Relaxed surfaces of Hf2Nb2AlGaMn6 (P3m1)

Miller indices refer to the conventional cell with roughly a = 5.1 Å, c = 8.3 Å. A slab's termination, or an adsorbate's site, needn't be the most stable one. Unless it was free, the lattice is the bulk crystal's, which may come from another functional.

A (0001) slab (4 Al, 4 Ga, 8 Hf, 24 Mn and 8 Nb atoms, net moment 2.3 μB), relaxed in r2SCAN with the first 22 atoms held:
48
Lattice="5.1819 0 0 0 8.6427 0 0 0 31.5824" pbc="T T F"
Hf 0 2.891 12.188
Hf 2.591 7.212 12.188
Mn 1.33 0.72 13.736
Mn 3.851 0.72 13.736
Mn 2.591 2.803 13.718
Mn 1.261 5.042 13.736
Mn 3.921 5.042 13.736
Mn 0 7.125 13.718
Nb 0 2.897 15.226
Nb 2.591 7.218 15.226
Ga 2.591 4.3 15.791
Ga 0 8.621 15.791
Hf 2.591 1.417 16.325
Hf 0 5.739 16.325
Mn 0 1.503 17.852
Mn 1.259 3.587 17.872
Mn 3.923 3.587 17.872
Mn 2.591 5.824 17.852
Mn 1.332 7.908 17.872
Mn 3.85 7.908 17.872
Nb 2.591 1.403 19.376
Nb 0 5.724 19.376
Ga 0 0.01 7.448
Hf 2.591 1.215 8.195
Hf 0 5.991 8.219
Mn 1.296 3.612 9.538
Mn 3.886 3.612 9.538
Mn 0 1.503 9.563
Mn 2.591 5.821 9.581
Mn 1.321 7.913 9.574
Mn 3.861 7.913 9.574
Nb 2.591 1.449 11.077
Nb 0 5.713 11.052
Al 0 0.001 11.646
Al 2.591 4.326 11.66
Al 0 0.003 19.936
Al 2.591 4.337 19.934
Hf 0 2.868 20.496
Hf 2.591 7.215 20.49
Mn 2.591 2.776 21.972
Mn 1.284 5.022 22.023
Mn 3.898 5.022 22.023
Mn 0 7.091 21.981
Mn 1.297 0.669 22.141
Mn 3.885 0.669 22.141
Nb 0 3.29 23.324
Nb 2.591 6.73 23.282
Ga 2.591 4.169 24.126

A (0001) slab (2 Al, 2 Ga, 4 Hf, 12 Mn and 4 Nb atoms, net moment 0.6 μB), relaxed in r2SCAN with the first 8 atoms held:
24
Lattice="5.0386 0 0 2.3739 4.4443 0 0 0 30.0557" pbc="T T F"
Nb 4.928 2.955 13.165
Ga 0.018 0.011 13.73
Hf 2.491 1.493 14.265
Mn 4.983 1.52 15.812
Mn 3.689 3.679 15.812
Mn 6.123 3.671 15.791
Nb 2.503 1.501 17.315
Al 0 0 17.876
Mn 4.988 1.492 7.507
Mn 3.666 3.697 7.507
Mn 6.154 3.69 7.528
Nb 2.471 1.481 8.998
Al 7.403 4.439 9.62
Hf 4.923 2.952 10.128
Mn 1.305 0.783 11.645
Mn 3.735 0.767 11.673
Mn 2.436 2.933 11.673
Hf 4.934 2.958 18.408
Mn 1.29 0.774 19.969
Mn 3.756 0.773 19.99
Mn 2.452 2.949 19.99
Nb 4.94 2.962 21.33
Ga 0.032 0.019 22.183
Hf 2.517 1.509 22.365

A (10-10) slab (3 Al, 3 Ga, 6 Hf, 18 Mn and 6 Nb atoms, net moment 0.4 μB), relaxed in r2SCAN with the first 12 atoms held:
36
Lattice="5.1819 0 0 0 8.2912 0 0 0 26.6666" pbc="T T F"
Mn 0 6.195 11.821
Hf 2.591 4.669 11.908
Nb 2.591 7.719 11.921
Mn 1.33 2.08 12.607
Mn 3.851 2.08 12.607
Ga 0 4.135 13.347
Al 0 8.281 13.323
Mn 1.332 6.217 14.059
Mn 3.85 6.217 14.059
Hf 2.591 0.533 14.759
Mn 0 2.063 14.845
Nb 2.591 3.571 14.751
Mn 2.591 6.232 7.321
Hf 0 4.709 7.684
Nb 0 7.612 7.889
Mn 1.234 2.095 8.32
Mn 3.948 2.095 8.32
Ga 2.591 4.174 9.038
Al 2.591 8.249 9.016
Mn 1.271 6.218 9.72
Mn 3.911 6.218 9.72
Nb 0 3.622 10.425
Hf 0 0.52 10.455
Mn 2.591 2.068 10.53
Mn 2.591 6.199 16.137
Hf 0 4.666 16.209
Nb 0 7.773 16.249
Mn 1.275 2.082 16.942
Mn 3.906 2.082 16.942
Al 2.591 0.031 17.611
Ga 2.591 4.112 17.678
Mn 1.232 6.234 18.345
Mn 3.95 6.234 18.345
Nb 0 3.436 18.75
Hf 0 0.559 18.995
Mn 2.591 2.091 19.333

A (10-11) slab (3 Al, 3 Ga, 6 Hf, 18 Mn and 6 Nb atoms, net moment 0.4 μB), relaxed in r2SCAN with the first 12 atoms held:
36
Lattice="5.1819 0 0 2.5909 9.3473 0 0 0 25.9222" pbc="T T F"
Hf 2.591 0.803 11.333
Hf 5.182 5.165 11.949
Mn 5.182 2.197 11.962
Ga 2.591 9.012 12.363
Mn 2.591 6.482 12.733
Nb 2.591 3.503 12.755
Nb 5.182 7.863 13.346
Mn 1.332 1.182 13.956
Mn 3.85 1.182 13.956
Al 5.182 3.352 14.258
Mn 3.851 5.537 14.589
Mn 6.512 5.537 14.589
Hf 5.182 2.868 7.759
Mn 2.591 4.273 8.047
Hf 2.591 7.132 8.259
Ga 2.591 1.642 8.495
Mn 5.182 8.486 8.789
Nb 5.182 5.525 9.015
Nb 5.182 0.51 9.607
Mn 1.266 3.171 10.123
Mn 3.916 3.171 10.123
Al 2.591 5.318 10.457
Mn 3.903 7.532 10.718
Mn 6.461 7.532 10.718
Hf 2.591 8.174 15.134
Mn 2.591 0.223 15.805
Hf 2.591 3.192 15.777
Ga 5.182 7.002 16.186
Mn 5.182 4.504 16.537
Nb 5.182 1.545 16.703
Nb 2.591 5.985 17.039
Mn 3.842 8.533 17.756
Mn 6.522 8.533 17.756
Al 2.591 1.399 18.153
Mn 1.318 3.631 18.364
Mn 3.863 3.631 18.364

A (11-20) slab (5 Al, 5 Ga, 10 Hf, 30 Mn and 10 Nb atoms, net moment 0.4 μB), relaxed in r2SCAN with the first 16 atoms held:
60
Lattice="8.2912 0 0 -0.0028 8.8933 0 0 0 27.5446" pbc="T T F"
Mn 6.192 0.9 12.451
Mn 6.211 5.341 12.536
Mn 2.075 8.249 12.491
Mn 2.057 3.795 12.576
Ga 4.133 0.158 13.784
Al 8.278 0.17 13.763
Mn 2.077 1.681 13.784
Hf 4.666 3.122 13.786
Nb 7.717 3.116 13.797
Hf 0.527 6.101 13.759
Nb 3.565 6.105 13.752
Mn 6.211 7.541 13.759
Mn 2.077 3.884 15.009
Mn 6.192 5.429 14.969
Mn 6.214 0.977 15.054
Mn 2.057 8.324 15.094
Mn 6.417 4.875 7.421
Mn 2.01 3.882 7.482
Al 8.264 0.088 8.695
Mn 6.211 7.397 8.733
Mn 2.091 1.521 8.779
Hf 4.696 2.921 8.811
Hf 0.528 5.98 8.792
Ga 4.128 8.887 8.766
Nb 7.787 2.939 8.915
Nb 3.59 5.834 8.913
Mn 6.173 5.246 9.907
Mn 6.199 0.814 10.027
Mn 2.093 3.762 9.959
Mn 2.047 8.115 9.992
Al 8.276 4.536 11.245
Hf 0.537 1.584 11.261
Nb 3.577 1.581 11.255
Mn 6.228 3.015 11.272
Ga 4.142 4.485 11.293
Mn 2.089 6.02 11.288
Hf 4.659 7.462 11.277
Nb 7.733 7.455 11.268
Hf 0.523 1.755 16.279
Nb 3.585 1.769 16.264
Mn 6.233 3.2 16.258
Ga 4.133 4.684 16.305
Al 8.288 4.73 16.253
Mn 2.087 6.205 16.271
Hf 4.671 7.636 16.27
Nb 7.718 7.641 16.305
Mn 6.195 1.1 17.541
Mn 2.031 8.405 17.526
Mn 2.044 3.981 17.631
Mn 6.236 5.463 17.589
Nb 7.759 3.386 18.632
Nb 3.633 6.299 18.632
Hf 4.692 3.203 18.749
Hf 0.544 6.28 18.741
Ga 4.114 0.237 18.781
Mn 2.104 1.829 18.803
Mn 6.202 7.7 18.77
Al 8.259 0.362 18.855
Mn 2.308 4.332 20.118
Mn 6.128 5.319 20.064

A (01-11) slab (3 Al, 3 Ga, 6 Hf, 18 Mn and 6 Nb atoms, net moment 0.4 μB), relaxed in r2SCAN with the first 12 atoms held:
36
Lattice="5.1819 0 0 -2.5909 9.3522 0 0 0 25.9096" pbc="T T F"
Mn -1.259 7.843 11.331
Mn 1.259 7.843 11.331
Ga 2.591 5.668 11.662
Mn 1.261 3.503 11.955
Mn 3.921 3.503 11.955
Nb 0 0.834 12.572
Nb 0 5.816 13.168
Mn 0 8.789 13.188
Al 2.591 1.98 13.556
Mn 2.591 4.522 13.948
Hf 2.591 7.475 13.97
Hf 0 3.125 14.579
Mn -1.278 5.896 7.536
Mn 1.278 5.896 7.536
Ga 0 3.716 7.81
Mn 1.337 1.519 8.151
Mn 3.845 1.519 8.151
Nb 0 8.291 8.87
Nb 2.591 3.859 9.213
Mn 2.591 6.789 9.376
Al 2.591 9.308 9.728
Mn 0 2.534 10.119
Hf 0 5.505 10.148
Hf 2.591 1.137 10.771
Mn 1.277 0.488 15.187
Mn 3.905 0.488 15.187
Ga 0 7.638 15.459
Mn -1.324 5.487 15.798
Mn 1.324 5.487 15.798
Nb 2.591 2.844 16.326
Nb 2.591 7.851 16.903
Mn 0 1.417 17.105
Al 0 3.948 17.423
Hf 2.591 0.111 17.653
Mn 0 6.595 17.856
Hf 2.591 5.23 18.169

A (11-22) slab (5 Al, 5 Ga, 10 Hf, 30 Mn and 10 Nb atoms, net moment 1.6 μB), relaxed in r2SCAN with the first 22 atoms held:
60
Lattice="8.8933 0 0 0.1673 9.6983 0 0 0 25.0166" pbc="T T F"
Mn 5.883 4.009 11.033
Mn 7.38 8.854 11.059
Nb 2.789 0.444 11.805
Nb 1.416 5.274 11.846
Ga 8.736 0.911 12.126
Mn 3.554 3.337 12.14
Mn 7.996 3.364 12.056
Al 4.362 5.771 12.108
Mn 5.177 8.218 12.106
Mn 0.738 8.158 12.169
Hf 5.773 1.367 12.405
Hf 7.324 6.236 12.386
Mn 1.354 2.703 13.185
Mn 2.851 7.547 13.211
Nb 5.78 3.968 13.998
Nb 7.321 8.836 13.958
Mn 3.467 2.058 14.209
Mn 7.918 2.031 14.292
Al 8.726 4.465 14.261
Mn 0.648 6.912 14.259
Mn 5.102 6.852 14.321
Ga 4.375 9.303 14.279
Mn 0.69 1.061 7.747
Mn 5.205 1.23 7.733
Mn 3.722 5.875 7.708
Mn 8.061 6.065 7.681
Nb 2.87 3.213 7.843
Ga 8.864 3.477 7.823
Nb 1.603 7.801 7.796
Al 4.496 8.308 7.818
Hf 5.928 3.99 8.202
Hf 7.476 8.807 8.245
Mn 1.453 5.357 8.77
Mn 2.845 0.454 8.914
Nb 7.312 1.752 9.681
Nb 5.952 6.606 9.736
Mn 3.624 4.646 9.903
Mn 8.066 4.635 9.942
Mn 0.762 9.489 9.909
Ga 4.383 2.202 10.011
Al 8.889 7.037 9.999
Mn 5.267 9.45 9.984
Hf 1.395 2.678 10.272
Hf 2.939 7.527 10.254
Hf 1.265 0.045 14.543
Hf 2.786 4.949 14.558
Mn 5.706 1.388 15.34
Mn 7.24 6.246 15.336
Nb 1.199 2.669 16.005
Nb 2.818 7.585 16.11
Mn 7.867 0.7 16.32
Mn 3.436 0.642 16.501
Al 4.208 3.155 16.476
Mn 0.527 5.472 16.492
Mn 4.982 5.641 16.457
Ga 8.761 7.972 16.473
Hf 7.187 3.53 16.569
Hf 5.797 8.421 16.557
Mn 1.142 0.102 17.507
Mn 2.673 4.996 17.558

A (10-12) slab (4 Al, 4 Ga, 8 Hf, 24 Mn and 8 Nb atoms, net moment 2.8 μB), relaxed in r2SCAN with the first 19 atoms held:
48
Lattice="5.1819 0 0 0 11.9728 0 0 0 26.5979" pbc="T T F"
Mn 1.332 3.775 11.119
Mn 3.85 3.775 11.119
Hf 0 1.139 11.505
Mn 2.591 9.188 11.657
Al 0 5.735 12.1
Ga 2.591 11.704 12.116
Mn 2.591 2.258 12.547
Nb 0 10.3 12.68
Mn 1.33 7.698 13.113
Mn 3.851 7.698 13.113
Hf 2.591 5.074 13.485
Nb 0 3.241 13.716
Mn 1.259 0.658 14.111
Mn 3.923 0.658 14.111
Hf 2.591 9.994 14.498
Mn 0 6.07 14.649
Al 2.591 2.617 15.092
Ga 0 8.586 15.109
Mn 0 11.113 15.54
Hf 2.591 11.402 7.727
Nb 0 9.619 8.012
Mn 1.273 6.932 8.088
Mn 3.908 6.932 8.088
Mn 0 0.386 8.555
Hf 2.591 4.227 8.639
Ga 0 2.838 9.053
Al 2.591 8.902 9.06
Mn 0 5.363 9.525
Nb 2.591 1.425 9.758
Mn 1.265 10.813 10.121
Mn 3.917 10.813 10.121
Hf 0 8.191 10.521
Nb 2.591 6.338 10.697
Nb 2.591 7.149 15.638
Mn 1.274 4.592 16.118
Mn 3.908 4.592 16.118
Hf 0 1.928 16.451
Nb 2.591 0.075 16.803
Mn 1.324 9.514 17.074
Mn 3.858 9.514 17.074
Hf 0 6.902 17.422
Mn 2.591 3.003 17.618
Ga 2.591 5.462 18.249
Al 0 11.417 18.158
Nb 0 4.151 18.329
Mn 2.591 7.95 18.556
Mn 1.286 1.502 19.016
Mn 3.896 1.502 19.016

A (20-21) slab (6 Al, 6 Ga, 12 Hf, 36 Mn and 12 Nb atoms, net moment 0.6 μB), relaxed in r2SCAN with the first 26 atoms held:
72
Lattice="5.1819 0 0 2.5909 17.1335 0 0 0 27.0709" pbc="T T F"
Nb 5.182 6.734 11.206
Ga 2.591 2.906 11.682
Hf 2.591 16.197 12.14
Mn 3.921 9.127 12.539
Mn 6.442 9.127 12.539
Hf 5.182 11.808 12.516
Mn 2.591 0.522 12.609
Al 2.591 6.924 12.705
Mn 2.591 13.307 12.817
Nb 5.182 2.005 12.898
Mn 1.259 4.741 12.896
Mn 3.923 4.741 12.896
Nb 5.182 14.757 13.297
Ga 2.591 10.929 13.774
Hf 5.182 7.087 14.231
Mn 1.33 0.017 14.63
Mn 3.851 0.017 14.63
Hf 2.591 2.697 14.607
Mn 2.591 8.545 14.7
Al 2.591 14.947 14.796
Mn 5.182 4.197 14.908
Nb 5.182 10.028 14.99
Mn 3.923 12.764 14.987
Mn 6.44 12.764 14.987
Nb 2.591 5.646 15.388
Ga 5.182 1.819 15.865
Ga 5.182 3.779 7.6
Hf 2.591 0.148 8.129
Mn 5.182 1.468 8.394
Mn 3.845 10.226 8.419
Mn 6.518 10.226 8.419
Hf 2.591 12.906 8.449
Al 5.182 7.915 8.486
Mn 5.182 14.491 8.51
Mn 1.277 5.661 8.715
Mn 3.905 5.661 8.715
Nb 2.591 3.04 8.816
Nb 2.591 15.821 9.23
Ga 5.182 12.068 9.625
Hf 2.591 8.105 9.994
Mn 1.277 1.081 10.462
Mn 3.905 1.081 10.462
Hf 5.182 3.74 10.471
Mn 5.182 9.599 10.509
Mn 2.591 5.286 10.73
Al 5.182 16.01 10.655
Nb 2.591 11.148 10.83
Mn 3.848 13.863 10.789
Mn 6.516 13.863 10.789
Hf 5.182 15.102 16.328
Hf 2.591 10.749 16.668
Al 5.182 5.856 16.799
Mn 1.319 8.038 16.752
Mn 3.862 8.038 16.752
Mn 2.591 16.583 16.759
Mn 5.182 12.26 16.998
Nb 2.591 0.957 17.079
Mn 1.332 3.663 17.108
Mn 3.85 3.663 17.108
Nb 2.591 13.742 17.601
Ga 5.182 9.778 17.997
Hf 2.591 5.927 18.339
Hf 5.182 1.578 18.722
Nb 2.591 8.889 18.824
Mn 3.895 16.167 18.788
Mn 6.469 16.167 18.788
Mn 5.182 7.272 19.033
Mn 3.86 11.713 19.096
Mn 6.504 11.713 19.096
Al 5.182 13.938 19.065
Mn 2.591 2.857 19.222
Nb 5.182 4.469 19.16

A (01-13) slab (5 Al, 5 Ga, 10 Hf, 30 Mn and 10 Nb atoms, net moment 1.4 μB), relaxed in r2SCAN with the first 19 atoms held:
60
Lattice="5.1819 0 0 -2.5909 15.3932 0 0 0 26.4082" pbc="T T F"
Nb 0 6.757 11.06
Mn 1.261 4.147 11.159
Mn 3.921 4.147 11.159
Hf 2.591 1.484 11.295
Mn 2.591 12.986 11.925
Ga 0 9.52 12.155
Mn 2.591 6.023 12.381
Nb 0 2.14 13.023
Mn -1.259 14.882 13.113
Mn 1.259 14.882 13.113
Al 2.591 3.623 13.306
Hf 0 12.236 13.258
Nb 2.591 10.398 13.388
Mn 1.33 7.788 13.487
Mn 3.851 7.788 13.487
Hf 0 5.125 13.623
Mn 2.591 1.234 14.253
Ga 2.591 13.161 14.483
Mn 0 9.664 14.709
Ga 0 2.44 7.579
Mn 0 14.111 7.716
Mn -1.273 7.613 8.406
Mn 1.273 7.613 8.406
Al 0 11.671 8.521
Nb 2.591 10.376 8.646
Hf 0 4.954 8.71
Mn 1.302 0.579 8.804
Mn 3.88 0.579 8.804
Nb 2.591 3.089 8.837
Hf 2.591 13.251 9.015
Mn 0 9.328 9.61
Ga 2.591 5.836 9.738
Mn 0 2.396 10.121
Nb 0 13.848 10.718
Mn -1.319 11.239 10.756
Mn 1.319 11.239 10.756
Hf 2.591 8.575 10.928
Al 2.591 15.355 10.972
Mn 1.258 3.125 15.429
Mn 3.924 3.125 15.429
Nb 2.591 5.765 15.372
Hf 0 0.481 15.549
Al 0 7.261 15.603
Nb 0 14.04 15.747
Mn -1.27 11.419 15.817
Mn 1.27 11.419 15.817
Hf 2.591 8.802 15.915
Mn 0 4.866 16.708
Ga 2.591 1.493 16.869
Mn 2.591 13.313 17.063
Nb 0 9.448 17.55
Nb 0 2.366 17.745
Hf 2.591 4.161 17.774
Mn 1.3 6.796 17.757
Mn 3.881 6.796 17.757
Al 2.591 10.905 18.017
Hf 0 12.366 18.121
Mn -1.32 15.144 18.162
Mn 1.32 15.144 18.162
Mn 2.591 8.548 18.999

A (01-12) slab (4 Al, 4 Ga, 8 Hf, 24 Mn and 8 Nb atoms, net moment 3 μB), relaxed in r2SCAN with the first 18 atoms held:
48
Lattice="5.1819 0 0 0 11.9805 0 0 0 26.7325" pbc="T T F"
Nb 0 1.7 11.289
Mn 2.591 5.634 11.414
Al 2.591 3.101 11.855
Ga 0 9.108 11.872
Mn 2.591 0.573 12.32
Hf 0 4.512 12.458
Mn 1.33 7.151 12.842
Mn 3.851 7.151 12.842
Nb 2.591 9.73 13.251
Hf 0 11.559 13.481
Mn 1.259 2.202 13.854
Mn 3.923 2.202 13.854
Nb 2.591 4.819 14.28
Mn 0 8.754 14.405
Al 0 6.22 14.846
Ga 2.591 0.247 14.862
Mn 0 3.692 15.311
Hf 2.591 7.632 15.449
Hf 0 5.416 7.728
Mn 1.278 7.967 7.87
Mn 3.904 7.967 7.87
Mn 0 2.496 8.397
Nb 2.591 10.64 8.584
Al 0 11.957 8.74
Ga 2.591 5.959 8.807
Mn 0 9.45 9.344
Hf 2.591 1.414 9.51
Mn 1.265 4.029 9.85
Mn 3.916 4.029 9.85
Nb 0 6.597 10.282
Hf 2.591 8.437 10.503
Mn 1.317 11.081 10.836
Mn 3.865 11.081 10.836
Mn 1.266 10.244 15.82
Mn 3.916 10.244 15.82
Nb 0 0.843 16.222
Hf 2.591 2.681 16.427
Mn 1.327 5.343 16.884
Mn 3.855 5.343 16.884
Nb 0 7.981 17.174
Mn 2.591 11.85 17.392
Ga 0 3.439 17.939
Al 2.591 9.383 17.885
Hf 0 10.767 18.314
Mn 2.591 6.944 18.369
Mn 1.278 1.399 18.767
Mn 3.904 1.399 18.767
Nb 2.591 4.167 18.795

A (10-13) slab (5 Al, 5 Ga, 10 Hf, 30 Mn and 10 Nb atoms, net moment 1.1 μB), relaxed in r2SCAN with the first 19 atoms held:
60
Lattice="5.1819 0 0 2.5909 15.3842 0 0 0 26.4076" pbc="T T F"
Mn 2.591 0.967 11.683
Al 5.182 4.465 11.921
Mn 2.591 7.938 12.158
Hf 5.182 11.816 12.773
Mn 3.85 14.477 12.906
Mn 6.514 14.477 12.906
Nb 5.182 1.704 13.021
Ga 2.591 10.316 13.098
Hf 2.591 3.547 13.151
Mn 1.33 6.194 13.296
Mn 3.851 6.194 13.296
Nb 5.182 8.829 13.378
Mn 2.591 12.711 14.012
Al 2.591 0.825 14.25
Mn 5.182 4.298 14.487
Hf 2.591 8.176 15.102
Mn 3.923 10.837 15.235
Mn 6.44 10.837 15.235
Nb 5.182 13.448 15.35
Mn 2.591 15.295 7.424
Mn 1.274 6.431 8.219
Mn 3.908 6.431 8.219
Hf 2.591 3.639 8.263
Ga 5.182 2.233 8.367
Nb 5.182 9.044 8.65
Hf 2.591 10.855 8.623
Mn 3.881 13.506 8.646
Mn 6.483 13.506 8.646
Nb 2.591 0.743 8.849
Mn 5.182 4.61 9.33
Al 2.591 8.166 9.563
Mn 5.182 11.566 9.692
Hf 5.182 0.109 10.481
Mn 1.323 2.722 10.583
Mn 3.859 2.722 10.583
Nb 2.591 5.336 10.663
Ga 5.182 13.938 10.81
Hf 5.182 7.188 10.851
Mn 3.921 9.826 10.975
Mn 6.443 9.826 10.975
Nb 2.591 12.457 11.02
Ga 5.182 6.669 15.416
Hf 2.591 15.285 15.475
Mn 1.274 2.559 15.65
Mn 3.908 2.559 15.65
Nb 2.591 5.157 15.673
Mn 5.182 9.078 16.301
Al 2.591 12.553 16.638
Mn 2.591 0.678 16.802
Hf 5.182 4.586 17.372
Mn 1.308 7.251 17.578
Mn 3.874 7.251 17.578
Nb 2.591 9.791 17.551
Hf 5.182 11.616 17.678
Nb 5.182 1.734 17.78
Ga 2.591 2.989 17.895
Mn 3.88 14.38 17.957
Mn 6.484 14.38 17.957
Mn 2.591 5.384 18.682
Al 5.182 9.082 18.87

A (11-21) slab (5 Al, 5 Ga, 10 Hf, 30 Mn and 10 Nb atoms, net moment 0.3 μB), relaxed in r2SCAN with the first 21 atoms held:
60
Lattice="8.8933 0 0 -4.3617 8.6637 0 0 0 27.0405" pbc="T T F"
Nb 1.416 6.644 11.553
Al 4.362 7.191 11.684
Hf -1.569 7.71 11.838
Mn -0.898 4.846 12.232
Mn 7.213 0.522 12.312
Mn 3.554 4.841 12.319
Nb 2.789 1.956 12.714
Ga -0.157 2.487 12.909
Hf 5.773 2.998 13.066
Mn 5.01 0.166 13.484
Mn 1.354 4.486 13.49
Mn 0.57 0.123 13.56
Nb 5.78 5.914 13.963
Al -0.167 6.46 14.094
Hf 2.795 6.98 14.248
Mn 3.467 4.116 14.642
Mn -0.975 4.11 14.729
Mn -1.678 8.455 14.721
Nb 7.154 1.225 15.124
Ga 4.207 1.757 15.319
Hf 1.244 2.268 15.475
Mn 4.069 6.545 7.497
Nb 3.077 3.526 8.215
Ga 0.024 3.863 8.169
Hf 6.008 4.507 8.364
Mn 0.597 1.442 8.574
Mn 5.281 1.725 8.578
Mn 1.474 5.957 8.63
Al -0.099 7.922 9.21
Nb -2.947 7.357 9.307
Hf 2.941 8.377 9.504
Mn 2.841 1.298 9.815
Mn 3.64 5.531 9.791
Mn -0.81 5.552 9.882
Nb 7.325 2.7 10.362
Ga 4.424 3.201 10.575
Hf 1.438 3.713 10.668
Mn 0.622 0.883 11.033
Mn 5.101 0.816 11.123
Mn 5.876 5.219 11.119
Mn 5.702 3.768 15.902
Mn -3.883 8.087 15.872
Mn 0.566 8.062 15.956
Nb 1.259 5.226 16.37
Al 4.156 5.725 16.438
Hf -1.756 6.265 16.672
Mn -1.066 3.382 17.119
Mn 2.718 7.738 17.076
Mn 3.474 3.369 17.24
Nb 2.612 0.529 17.473
Ga -0.247 1.033 17.707
Hf 5.728 1.506 17.824
Mn 1.202 3.035 18.282
Mn 0.454 7.469 18.332
Mn 4.867 7.236 18.397
Nb 5.504 4.45 18.515
Hf 2.644 5.413 18.905
Al -0.313 5.044 18.96
Mn 3.519 2.272 19.497
Mn -1.847 7.192 19.571
